Relaxed structures from a DFT study of Ta at the (20-21)[1-210] symmetric tilt grain boundary in hcp Ru

They can include metastable forms and reference structures, such as a clean host or a free molecule. Learned potentials proposed many of the starting structures, and made any amorphous part.

A periodic cell (Ru131Ta), relaxed in r2SCAN with the first 18 atoms held:
132
Lattice="8.1123 0 0 -4.0562 8.8405 0 0 0 25.0707" pbc="T T T"
Ru 1.352 1.648 0
Ru 4.056 1.648 0
Ru 6.76 1.648 0
Ru -1.352 8.221 0
Ru 1.352 8.221 0
Ru 4.056 8.221 0
Ru -1.352 4.112 1.175
Ru 1.352 4.112 1.175
Ru 4.056 4.112 1.175
Ru -2.704 6.351 1.331
Ru 0 6.351 1.331
Ru 2.704 6.351 1.331
Ru -2.704 6.351 23.74
Ru 0 6.351 23.74
Ru 2.704 6.351 23.74
Ru -1.352 4.112 23.895
Ru 1.352 4.112 23.895
Ru 4.056 4.112 23.895
Ru 1.349 0.003 2.203
Ru 4.053 0.003 2.202
Ru 6.757 0.003 2.203
Ru 0 2.246 2.364
Ru 2.704 2.246 2.363
Ru 5.408 2.246 2.363
Ru -0.001 4.712 3.384
Ru 2.7 4.712 3.384
Ru 5.409 4.712 3.384
Ru -1.353 6.992 3.515
Ru 1.351 6.992 3.515
Ru 4.055 6.992 3.518
Ru -0.003 0.611 4.477
Ru 2.701 0.61 4.477
Ru 5.405 0.611 4.477
Ru 1.351 2.86 4.654
Ru 4.056 2.862 4.657
Ru 6.761 2.861 4.654
Ru -1.358 5.349 5.607
Ru 1.35 5.349 5.607
Ru 4.052 5.352 5.615
Ru -2.705 7.609 5.796
Ru 0 7.609 5.801
Ru 2.705 7.609 5.796
Ru 1.346 1.226 6.723
Ru 4.052 1.227 6.725
Ru 6.757 1.226 6.723
Ru 0 3.485 6.912
Ru 2.706 3.484 6.907
Ru 5.408 3.483 6.906
Ru -2.707 5.972 7.863
Ru -0.003 5.973 7.872
Ru 2.7 5.972 7.863
Ru -1.353 8.228 8.047
Ru 1.352 8.227 8.047
Ru 4.056 8.223 8.048
Ru -0.004 1.834 9.012
Ru 2.698 1.851 9.005
Ru 5.407 1.851 9.005
Ru -1.356 4.111 9.133
Ru 1.353 4.112 9.133
Ru 4.054 4.124 9.143
Ru -1.369 6.576 10.133
Ru 1.362 6.576 10.134
Ru 4.053 6.584 10.166
Ru -2.7 8.826 10.333
Ru -0.001 8.835 10.315
Ru 2.699 8.825 10.333
Ru 1.346 2.484 11.189
Ru 4.051 2.483 11.193
Ru 6.756 2.485 11.189
Ru -0.001 4.701 11.35
Ru 2.697 4.725 11.359
Ru 5.411 4.725 11.359
Ru -0.001 0.629 12.536
Ru 2.683 0.672 12.536
Ru 5.426 0.673 12.536
Ru -2.699 7.2 12.535
Ta -0.006 7.161 12.535
Ru 2.689 7.202 12.534
Ru 0 4.704 13.721
Ru 2.699 4.729 13.714
Ru 5.413 4.728 13.714
Ru 1.349 2.486 13.88
Ru 4.054 2.485 13.877
Ru 6.758 2.486 13.88
Ru -2.7 8.828 14.738
Ru 2.7 8.828 14.737
Ru 0 8.837 14.755
Ru -1.366 6.579 14.938
Ru 1.363 6.579 14.938
Ru 4.055 6.587 14.906
Ru -1.355 4.114 15.938
Ru 1.355 4.114 15.938
Ru 4.056 4.126 15.928
Ru -0.001 1.836 16.058
Ru 2.701 1.853 16.065
Ru 5.41 1.853 16.065
Ru -1.353 8.23 17.025
Ru 1.352 8.23 17.024
Ru 4.056 8.225 17.024
Ru -2.705 5.974 17.207
Ru -0.001 5.975 17.199
Ru 2.702 5.975 17.208
Ru 0.001 3.488 18.159
Ru 2.707 3.486 18.164
Ru 5.409 3.486 18.165
Ru 1.348 1.228 18.347
Ru 4.054 1.229 18.345
Ru 6.76 1.228 18.347
Ru -2.704 7.611 19.275
Ru 0.001 7.611 19.27
Ru 2.706 7.612 19.275
Ru -1.356 5.351 19.463
Ru 1.352 5.351 19.463
Ru 4.054 5.354 19.456
Ru 1.352 2.862 20.417
Ru 4.057 2.864 20.414
Ru 6.761 2.862 20.417
Ru -0.001 0.612 20.593
Ru 2.704 0.612 20.593
Ru 5.407 0.612 20.593
Ru -1.353 6.994 21.556
Ru 1.351 6.994 21.556
Ru 4.055 6.993 21.553
Ru 0 4.713 21.686
Ru 2.701 4.713 21.686
Ru 5.41 4.713 21.686
Ru -0.001 2.247 22.706
Ru 2.703 2.247 22.707
Ru 5.408 2.247 22.707
Ru 1.35 0.003 22.868
Ru 4.054 0.004 22.869
Ru 6.758 0.003 22.869

A periodic cell (Ru131Ta), relaxed in r2SCAN with the first 18 atoms held:
132
Lattice="8.1123 0 0 -4.0562 8.8405 0 0 0 25.0707" pbc="T T T"
Ru 1.352 1.648 0
Ru 4.056 1.648 0
Ru 6.76 1.648 0
Ru -1.352 8.221 0
Ru 1.352 8.221 0
Ru 4.056 8.221 0
Ru -1.352 4.112 1.175
Ru 1.352 4.112 1.175
Ru 4.056 4.112 1.175
Ru -2.704 6.351 1.331
Ru 0 6.351 1.331
Ru 2.704 6.351 1.331
Ru -2.704 6.351 23.74
Ru 0 6.351 23.74
Ru 2.704 6.351 23.74
Ru -1.352 4.112 23.895
Ru 1.352 4.112 23.895
Ru 4.056 4.112 23.895
Ru 1.349 0.008 2.202
Ru 4.051 0.008 2.201
Ru 6.76 0.008 2.201
Ru 0.001 2.251 2.364
Ru 2.703 2.251 2.364
Ru 5.408 2.252 2.369
Ru -0.001 4.721 3.384
Ru 2.702 4.721 3.384
Ru 5.407 4.72 3.385
Ru -1.353 7.003 3.514
Ru 1.351 7.004 3.517
Ru 4.056 7.003 3.514
Ru -0.006 0.625 4.473
Ru 2.703 0.625 4.473
Ru 5.405 0.628 4.483
Ru 1.352 2.877 4.658
Ru 4.057 2.876 4.654
Ru 6.759 2.876 4.654
Ru -1.358 5.367 5.608
Ru 1.348 5.368 5.611
Ru 4.053 5.367 5.608
Ru -2.704 7.628 5.8
Ru 0.001 7.628 5.795
Ru 2.705 7.627 5.795
Ru 1.348 1.251 6.733
Ru 4.048 1.25 6.723
Ru 6.761 1.251 6.723
Ru -0.001 3.513 6.908
Ru 2.705 3.512 6.908
Ru 5.408 3.512 6.908
Ru -2.707 5.99 7.871
Ru -0.006 6.006 7.863
Ru 2.705 6.007 7.864
Ru -1.354 8.243 8.046
Ru 4.057 8.243 8.046
Ru 1.351 8.25 8.039
Ru -0.02 1.864 8.984
Ru 2.717 1.865 8.983
Ru 5.404 1.857 9.017
Ru 1.35 4.157 9.142
Ru -1.347 4.133 9.154
Ru 4.047 4.133 9.155
Ru -1.365 6.643 10.134
Ru 1.349 6.63 10.135
Ru 4.062 6.643 10.134
Ru 1.351 0.033 10.329
Ru 4.047 0.033 10.334
Ru 6.767 0.032 10.335
Ru 4.051 2.504 11.213
Ru 6.755 2.505 11.213
Ta 1.346 2.566 11.323
Ru -0.033 4.83 11.321
Ru 2.732 4.83 11.322
Ru 5.406 4.768 11.326
Ru 5.406 0.609 12.54
Ru -2.708 7.189 12.533
Ru -0.03 0.586 12.562
Ru 2.733 0.587 12.562
Ru 0.004 7.18 12.559
Ru 2.693 7.181 12.56
Ru 0.01 4.672 13.689
Ru 2.695 4.673 13.689
Ru 5.408 4.689 13.688
Ru 1.349 2.437 13.947
Ru 4.046 2.453 13.881
Ru 6.765 2.453 13.881
Ru -2.704 8.795 14.758
Ru 0.005 8.802 14.763
Ru 2.7 8.802 14.764
Ru -1.35 6.546 14.894
Ru 1.351 6.546 14.901
Ru 4.053 6.546 14.895
Ru -1.352 4.104 15.929
Ru 1.352 4.102 15.948
Ru 4.055 4.104 15.929
Ru -0.007 1.815 16.09
Ru 2.71 1.815 16.09
Ru 5.407 1.826 16.059
Ru -1.352 8.195 17.025
Ru 1.352 8.2 17.023
Ru 4.056 8.196 17.024
Ru -2.706 5.949 17.199
Ru -0.003 5.951 17.203
Ru 2.704 5.951 17.203
Ru 0 3.468 18.164
Ru 2.707 3.468 18.164
Ru 5.41 3.466 18.157
Ru 1.35 1.204 18.349
Ru 4.053 1.205 18.35
Ru 6.759 1.205 18.35
Ru -2.703 7.591 19.274
Ru 0.001 7.592 19.275
Ru 2.705 7.592 19.275
Ru -1.355 5.334 19.458
Ru 1.35 5.336 19.459
Ru 4.055 5.334 19.458
Ru 1.352 2.848 20.416
Ru 4.058 2.848 20.416
Ru 6.76 2.848 20.417
Ru -0.002 0.598 20.595
Ru 2.704 0.599 20.594
Ru 5.407 0.598 20.596
Ru -1.353 6.983 21.555
Ru 1.351 6.982 21.557
Ru 4.056 6.983 21.555
Ru -0.001 4.704 21.684
Ru 2.704 4.704 21.684
Ru 5.407 4.705 21.685
Ru 0 2.241 22.708
Ru 2.703 2.242 22.708
Ru 5.408 2.242 22.709
Ru -2.706 8.838 22.867
Ru -0.002 8.839 22.867
Ru 2.703 8.838 22.867

A periodic cell (Ru131Ta), relaxed in r2SCAN with the first 18 atoms held:
132
Lattice="8.1123 0 0 -4.0562 8.8405 0 0 0 25.0707" pbc="T T T"
Ru 1.352 1.648 0
Ru 4.056 1.648 0
Ru 6.76 1.648 0
Ru -1.352 8.221 0
Ru 1.352 8.221 0
Ru 4.056 8.221 0
Ru -1.352 4.112 1.175
Ru 1.352 4.112 1.175
Ru 4.056 4.112 1.175
Ru -2.704 6.351 1.331
Ru 0 6.351 1.331
Ru 2.704 6.351 1.331
Ru -2.704 6.351 23.74
Ru 0 6.351 23.74
Ru 2.704 6.351 23.74
Ru -1.352 4.112 23.895
Ru 1.352 4.112 23.895
Ru 4.056 4.112 23.895
Ru 1.35 0 2.203
Ru 4.054 0 2.204
Ru 6.757 0.001 2.203
Ru 0 2.244 2.362
Ru 2.703 2.244 2.362
Ru 5.408 2.246 2.366
Ru -0.004 4.707 3.383
Ru 2.705 4.707 3.383
Ru 5.407 4.713 3.391
Ru -1.353 6.99 3.515
Ru 1.351 6.989 3.518
Ru 4.057 6.99 3.515
Ru -0.003 0.606 4.478
Ru 2.701 0.606 4.477
Ru 5.405 0.608 4.479
Ru 1.352 2.855 4.657
Ru 4.057 2.854 4.652
Ru 6.759 2.854 4.652
Ru -1.355 5.341 5.606
Ru 1.348 5.344 5.613
Ru 4.051 5.342 5.606
Ru -2.704 7.602 5.8
Ru -0.001 7.604 5.799
Ru 2.704 7.603 5.798
Ru 1.348 1.214 6.732
Ru 4.046 1.223 6.722
Ru 6.763 1.224 6.723
Ru -0.002 3.472 6.911
Ru 2.706 3.473 6.911
Ru 5.408 3.478 6.914
Ru -2.708 5.958 7.875
Ru -0.017 5.956 7.856
Ru 2.716 5.957 7.855
Ru 1.352 8.222 8.036
Ru -1.348 8.207 8.056
Ru 4.052 8.206 8.056
Ru -0.006 1.832 9.001
Ru 2.702 1.832 9.001
Ru 5.404 1.822 9.017
Ru -1.349 4.114 9.142
Ru 1.35 4.092 9.127
Ru 4.05 4.114 9.142
Ru -1.377 6.563 10.164
Ta 1.348 6.586 10.209
Ru 4.073 6.563 10.165
Ru 4.037 0.013 10.332
Ru 6.775 0.013 10.332
Ru -2.706 8.825 10.329
Ru 1.346 2.48 11.189
Ru 4.053 2.468 11.204
Ru 6.751 2.467 11.205
Ru -0.021 4.673 11.392
Ru 2.72 4.673 11.393
Ru 5.406 4.696 11.369
Ru 0.006 0.622 12.544
Ru 2.694 0.621 12.545
Ru 5.406 0.602 12.543
Ru -2.709 7.188 12.526
Ru -0.022 7.195 12.586
Ru 2.717 7.195 12.586
Ru -0.001 4.743 13.742
Ru 2.703 4.743 13.742
Ru 5.407 4.739 13.722
Ru 1.348 2.492 13.868
Ru 4.053 2.491 13.867
Ru 6.756 2.491 13.867
Ru 1.351 0.006 14.753
Ru 4.054 0.008 14.756
Ru 6.761 0.008 14.756
Ru -1.357 6.602 14.924
Ru 1.35 6.612 14.912
Ru 4.057 6.602 14.924
Ru -1.354 4.128 15.93
Ru 1.351 4.134 15.932
Ru 4.056 4.128 15.93
Ru 0 1.852 16.062
Ru 2.701 1.852 16.062
Ru 5.407 1.855 16.06
Ru -1.353 8.233 17.03
Ru 1.351 8.232 17.026
Ru 4.056 8.233 17.029
Ru -2.706 5.981 17.205
Ru -0.005 5.981 17.209
Ru 2.704 5.981 17.209
Ru 0.001 3.492 18.16
Ru 2.705 3.492 18.161
Ru 5.409 3.491 18.161
Ru 1.349 1.234 18.347
Ru 4.054 1.234 18.348
Ru 6.757 1.233 18.347
Ru -2.703 7.615 19.273
Ru 0.001 7.615 19.274
Ru 2.705 7.615 19.274
Ru -1.354 5.354 19.46
Ru 1.349 5.354 19.46
Ru 4.053 5.354 19.46
Ru 1.352 2.865 20.416
Ru 4.056 2.865 20.416
Ru 6.761 2.865 20.416
Ru -0.001 0.615 20.593
Ru 2.703 0.615 20.593
Ru 5.407 0.615 20.593
Ru -1.353 6.995 21.556
Ru 1.351 6.996 21.556
Ru 4.055 6.995 21.556
Ru -0.001 4.715 21.685
Ru 2.703 4.715 21.685
Ru 5.407 4.715 21.686
Ru -0.001 2.248 22.706
Ru 2.703 2.248 22.706
Ru 5.407 2.247 22.706
Ru 1.35 0.004 22.868
Ru 4.054 0.004 22.869
Ru 6.759 0.004 22.869

A periodic cell (Ru131Ta), relaxed in r2SCAN with the first 18 atoms held:
132
Lattice="8.1123 0 0 -4.0562 8.8405 0 0 0 25.0707" pbc="T T T"
Ru 1.352 1.648 0
Ru 4.056 1.648 0
Ru 6.76 1.648 0
Ru -1.352 8.221 0
Ru 1.352 8.221 0
Ru 4.056 8.221 0
Ru -1.352 4.112 1.175
Ru 1.352 4.112 1.175
Ru 4.056 4.112 1.175
Ru -2.704 6.351 1.331
Ru 0 6.351 1.331
Ru 2.704 6.351 1.331
Ru -2.704 6.351 23.74
Ru 0 6.351 23.74
Ru 2.704 6.351 23.74
Ru -1.352 4.112 23.895
Ru 1.352 4.112 23.895
Ru 4.056 4.112 23.895
Ru 1.351 0.003 2.201
Ru 4.053 0.006 2.207
Ru 6.756 0.003 2.201
Ru 0 2.248 2.366
Ru 2.705 2.248 2.362
Ru 5.407 2.248 2.362
Ru -0.002 4.716 3.386
Ru 2.704 4.713 3.385
Ru 5.405 4.713 3.385
Ru -1.352 6.993 3.514
Ru 1.351 6.993 3.514
Ru 4.056 6.994 3.519
Ru -0.003 0.613 4.482
Ru 2.699 0.612 4.473
Ru 5.407 0.612 4.473
Ru 1.353 2.865 4.656
Ru 4.056 2.863 4.66
Ru 6.759 2.865 4.656
Ru 4.052 5.347 5.616
Ru -1.364 5.361 5.608
Ru 1.355 5.362 5.608
Ru -2.702 7.606 5.801
Ru 0 7.613 5.801
Ru 2.703 7.606 5.802
Ru 1.363 1.226 6.715
Ru 4.052 1.222 6.737
Ru 6.742 1.226 6.715
Ru 0 3.513 6.891
Ru 2.699 3.484 6.919
Ru 5.414 3.484 6.919
Ru -2.704 5.977 7.865
Ru -0.003 5.969 7.876
Ru 2.698 5.976 7.864
Ru 4.056 8.2 8.05
Ru -1.357 8.227 8.061
Ru 1.356 8.228 8.06
Ta -0.004 1.849 9.026
Ru 2.724 1.844 9.014
Ru 5.381 1.845 9.015
Ru 4.054 4.129 9.147
Ru -1.367 4.155 9.154
Ru 1.363 4.156 9.155
Ru -1.347 6.588 10.173
Ru 1.34 6.588 10.172
Ru 4.053 6.608 10.162
Ru -0.001 8.828 10.343
Ru -2.69 8.814 10.355
Ru 2.687 8.813 10.356
Ru 1.36 2.496 11.249
Ru 4.05 2.495 11.213
Ru 6.74 2.497 11.249
Ru -0.001 4.708 11.366
Ru 2.706 4.739 11.361
Ru 5.403 4.739 11.362
Ru -0.002 0.613 12.545
Ru -0.005 7.178 12.54
Ru 2.706 0.608 12.553
Ru 5.402 0.608 12.553
Ru -2.708 7.179 12.556
Ru 2.699 7.179 12.558
Ru -0.001 4.719 13.723
Ru 2.701 4.715 13.72
Ru 5.408 4.714 13.72
Ru 1.348 2.478 13.889
Ru 4.052 2.479 13.878
Ru 6.756 2.477 13.889
Ru -2.704 8.826 14.751
Ru -0.001 8.825 14.753
Ru 2.702 8.826 14.751
Ru -1.354 6.582 14.912
Ru 1.349 6.582 14.913
Ru 4.054 6.582 14.908
Ru -1.355 4.12 15.935
Ru 1.352 4.12 15.935
Ru 4.055 4.119 15.933
Ru -0.002 1.838 16.06
Ru 2.702 1.838 16.067
Ru 5.405 1.838 16.066
Ru -1.354 8.219 17.026
Ru 1.351 8.219 17.026
Ru 4.055 8.219 17.024
Ru -2.707 5.97 17.204
Ru -0.003 5.97 17.205
Ru 2.701 5.97 17.204
Ru 0 3.481 18.16
Ru 2.704 3.482 18.161
Ru 5.408 3.481 18.161
Ru 1.349 1.222 18.347
Ru 4.053 1.222 18.347
Ru 6.756 1.222 18.348
Ru -2.704 7.606 19.273
Ru 0 7.605 19.273
Ru 2.705 7.606 19.273
Ru -1.355 5.347 19.459
Ru 1.349 5.346 19.459
Ru 4.053 5.347 19.459
Ru 1.352 2.859 20.416
Ru 4.056 2.859 20.416
Ru 6.76 2.859 20.415
Ru -0.002 0.609 20.593
Ru 2.702 0.609 20.593
Ru 5.407 0.609 20.593
Ru -1.353 6.991 21.555
Ru 1.351 6.991 21.555
Ru 4.055 6.991 21.555
Ru -0.001 4.711 21.685
Ru 2.703 4.711 21.685
Ru 5.407 4.711 21.685
Ru -0.001 2.245 22.706
Ru 2.703 2.246 22.706
Ru 5.407 2.246 22.706
Ru 1.35 0.002 22.868
Ru 4.054 0.002 22.868
Ru 6.757 0.002 22.868

A periodic cell (Ru131Ta), relaxed in r2SCAN with the first 18 atoms held:
132
Lattice="8.1123 0 0 -4.0562 8.8405 0 0 0 25.0707" pbc="T T T"
Ru 1.352 1.648 0
Ru 4.056 1.648 0
Ru 6.76 1.648 0
Ru -1.352 8.221 0
Ru 1.352 8.221 0
Ru 4.056 8.221 0
Ru -1.352 4.112 1.175
Ru 1.352 4.112 1.175
Ru 4.056 4.112 1.175
Ru -2.704 6.351 1.331
Ru 0 6.351 1.331
Ru 2.704 6.351 1.331
Ru -2.704 6.351 23.74
Ru 0 6.351 23.74
Ru 2.704 6.351 23.74
Ru -1.352 4.112 23.895
Ru 1.352 4.112 23.895
Ru 4.056 4.112 23.895
Ru 1.348 0.004 2.204
Ru 4.054 0.003 2.202
Ru 6.759 0.003 2.204
Ru 0 2.249 2.365
Ru 2.704 2.246 2.364
Ru 5.408 2.245 2.364
Ru -0.001 4.714 3.386
Ru 2.704 4.713 3.386
Ru 5.406 4.713 3.386
Ru -1.353 6.993 3.514
Ru 1.352 6.993 3.514
Ru 4.056 6.996 3.524
Ru -0.003 0.614 4.476
Ru 2.7 0.612 4.479
Ru 5.406 0.613 4.478
Ru 1.351 2.863 4.654
Ru 4.056 2.861 4.658
Ru 6.762 2.863 4.654
Ru 4.053 5.349 5.611
Ru -1.355 5.352 5.61
Ru 1.348 5.352 5.609
Ru -2.709 7.609 5.792
Ru 0 7.612 5.802
Ru 2.71 7.609 5.792
Ru 1.345 1.231 6.726
Ru 4.052 1.228 6.731
Ru 6.759 1.231 6.726
Ru 0.001 3.489 6.917
Ru 2.708 3.493 6.903
Ru 5.405 3.493 6.903
Ru -2.708 5.967 7.871
Ru -0.002 5.978 7.874
Ru 2.703 5.968 7.871
Ru -1.354 8.221 8.03
Ru 1.354 8.221 8.03
Ru 4.056 8.214 8.06
Ru -0.004 1.852 9.016
Ru 2.688 1.865 8.999
Ru 5.418 1.865 9
Ru -1.348 4.119 9.143
Ru 1.345 4.119 9.143
Ru 4.055 4.104 9.152
Ru -1.366 6.55 10.161
Ru 1.361 6.55 10.162
Ru 4.053 6.574 10.171
Ru -2.732 8.831 10.343
Ta 0 8.819 10.344
Ru 2.732 8.829 10.343
Ru 1.352 2.474 11.208
Ru 4.051 2.499 11.218
Ru 6.75 2.474 11.208
Ru -0.001 4.718 11.362
Ru 2.698 4.724 11.373
Ru 5.412 4.724 11.373
Ru -2.704 7.191 12.541
Ru 2.695 7.191 12.541
Ru -0.001 0.616 12.553
Ru 2.684 0.618 12.563
Ru 5.423 0.618 12.562
Ru -0.005 7.149 12.554
Ru -0.002 4.714 13.727
Ru 2.701 4.725 13.718
Ru 5.409 4.726 13.718
Ru 1.35 2.488 13.878
Ru 4.053 2.48 13.877
Ru 6.756 2.488 13.877
Ru -0.001 8.826 14.747
Ru -2.707 8.826 14.76
Ru 2.705 8.826 14.759
Ru -1.356 6.587 14.921
Ru 1.351 6.587 14.921
Ru 4.054 6.586 14.909
Ru -1.355 4.121 15.935
Ru 1.352 4.122 15.935
Ru 4.055 4.119 15.929
Ru -0.002 1.843 16.064
Ru 2.703 1.842 16.064
Ru 5.406 1.842 16.064
Ru -1.352 8.223 17.03
Ru 1.349 8.223 17.029
Ru 4.055 8.224 17.023
Ru -2.707 5.973 17.204
Ru -0.003 5.972 17.205
Ru 2.702 5.973 17.204
Ru 0 3.484 18.16
Ru 2.706 3.485 18.16
Ru 5.408 3.485 18.16
Ru 1.349 1.226 18.347
Ru 4.053 1.225 18.346
Ru 6.758 1.226 18.347
Ru -2.704 7.608 19.274
Ru 0 7.608 19.274
Ru 2.704 7.608 19.274
Ru -1.355 5.348 19.459
Ru 1.35 5.349 19.459
Ru 4.053 5.349 19.459
Ru 1.353 2.86 20.416
Ru 4.056 2.86 20.416
Ru 6.76 2.86 20.416
Ru -0.002 0.61 20.592
Ru 2.702 0.611 20.594
Ru 5.407 0.611 20.594
Ru -1.354 6.992 21.555
Ru 1.351 6.992 21.555
Ru 4.055 6.992 21.556
Ru -0.001 4.712 21.684
Ru 2.703 4.712 21.685
Ru 5.407 4.712 21.685
Ru -0.001 2.247 22.706
Ru 2.703 2.246 22.706
Ru 5.407 2.246 22.706
Ru 1.35 0.003 22.868
Ru 4.054 0.002 22.868
Ru 6.758 0.003 22.869

A periodic cell (Ru131Ta), relaxed in r2SCAN with the first 18 atoms held:
132
Lattice="8.1123 0 0 -4.0562 8.8405 0 0 0 25.0707" pbc="T T T"
Ru 1.352 1.648 0
Ru 4.056 1.648 0
Ru 6.76 1.648 0
Ru -1.352 8.221 0
Ru 1.352 8.221 0
Ru 4.056 8.221 0
Ru -1.352 4.112 1.175
Ru 1.352 4.112 1.175
Ru 4.056 4.112 1.175
Ru -2.704 6.351 1.331
Ru 0 6.351 1.331
Ru 2.704 6.351 1.331
Ru -2.704 6.351 23.74
Ru 0 6.351 23.74
Ru 2.704 6.351 23.74
Ru -1.352 4.112 23.895
Ru 1.352 4.112 23.895
Ru 4.056 4.112 23.895
Ru -2.708 8.838 2.204
Ru -0.003 8.838 2.203
Ru 2.702 8.838 2.203
Ru -0.001 2.241 2.36
Ru 2.703 2.241 2.361
Ru 5.408 2.241 2.361
Ru -0.001 4.704 3.385
Ru 2.703 4.705 3.386
Ru 5.406 4.705 3.386
Ru -1.353 6.982 3.517
Ru 1.351 6.983 3.517
Ru 4.056 6.984 3.517
Ru -0.003 0.6 4.476
Ru 2.702 0.599 4.477
Ru 5.403 0.599 4.478
Ru 1.353 2.848 4.652
Ru 6.759 2.848 4.652
Ru 4.056 2.852 4.658
Ru -1.357 5.335 5.612
Ru 1.348 5.335 5.611
Ru 4.052 5.337 5.61
Ru -2.705 7.594 5.797
Ru 0 7.59 5.799
Ru 2.705 7.593 5.797
Ru 1.349 1.208 6.721
Ru 4.052 1.203 6.721
Ru 6.755 1.208 6.721
Ru -0.001 3.467 6.91
Ru 2.704 3.468 6.906
Ru 5.408 3.468 6.906
Ru -0.004 5.948 7.88
Ru -2.707 5.957 7.868
Ru 2.7 5.957 7.868
Ru -1.349 8.202 8.048
Ru 1.347 8.202 8.048
Ru 4.056 8.206 8.049
Ru -0.004 1.829 9.009
Ru 2.706 1.811 8.999
Ru 5.398 1.81 9
Ru -1.357 4.09 9.121
Ru 1.353 4.09 9.12
Ru 4.054 4.094 9.127
Ru -1.359 6.561 10.172
Ru 1.35 6.562 10.172
Ru 4.051 6.575 10.154
Ru -2.706 8.798 10.321
Ru -0.002 8.784 10.342
Ru 2.703 8.798 10.321
Ru 1.364 2.42 11.178
Ru 6.737 2.42 11.178
Ru 4.05 2.454 11.186
Ru 2.747 4.702 11.351
Ru 5.36 4.704 11.35
Ta -0.003 4.635 11.46
Ru -0.002 0.618 12.533
Ru 2.705 0.619 12.544
Ru 5.402 0.619 12.544
Ru -2.705 7.191 12.534
Ru 2.694 7.191 12.534
Ru -0.005 7.201 12.568
Ru 2.673 4.752 13.706
Ru 5.438 4.752 13.706
Ru 1.338 2.513 13.855
Ru 4.053 2.505 13.858
Ru 6.768 2.512 13.856
Ru -0.001 4.801 13.862
Ru 1.344 0.027 14.747
Ru 4.055 0.027 14.747
Ru 6.767 0.026 14.746
Ru -1.378 6.647 14.936
Ru 1.374 6.647 14.936
Ru 4.054 6.614 14.899
Ru -1.371 4.138 15.949
Ru 1.369 4.138 15.948
Ru 4.056 4.148 15.919
Ru -0.001 1.865 16.061
Ru 2.703 1.868 16.054
Ru 5.405 1.868 16.054
Ru -1.355 8.248 17.031
Ru 1.352 8.247 17.031
Ru 4.055 8.248 17.021
Ru -2.711 5.998 17.208
Ru -0.002 5.995 17.207
Ru 2.707 5.998 17.208
Ru 0 3.505 18.165
Ru 2.709 3.504 18.161
Ru 5.405 3.504 18.161
Ru 1.349 1.246 18.345
Ru 4.053 1.246 18.346
Ru 6.758 1.246 18.345
Ru -2.705 7.626 19.274
Ru 0 7.625 19.273
Ru 2.706 7.626 19.274
Ru -1.356 5.365 19.459
Ru 1.35 5.366 19.459
Ru 4.053 5.363 19.463
Ru 1.353 2.874 20.415
Ru 4.056 2.872 20.419
Ru 6.76 2.874 20.415
Ru -0.001 0.624 20.593
Ru 2.703 0.623 20.593
Ru 5.407 0.623 20.593
Ru -1.354 7.001 21.556
Ru 1.352 7.001 21.556
Ru 4.055 7.003 21.556
Ru -0.001 4.721 21.686
Ru 2.703 4.721 21.686
Ru 5.407 4.72 21.686
Ru -0.001 2.252 22.704
Ru 2.704 2.251 22.705
Ru 5.407 2.251 22.705
Ru 1.35 0.008 22.87
Ru 4.054 0.007 22.869
Ru 6.758 0.007 22.869
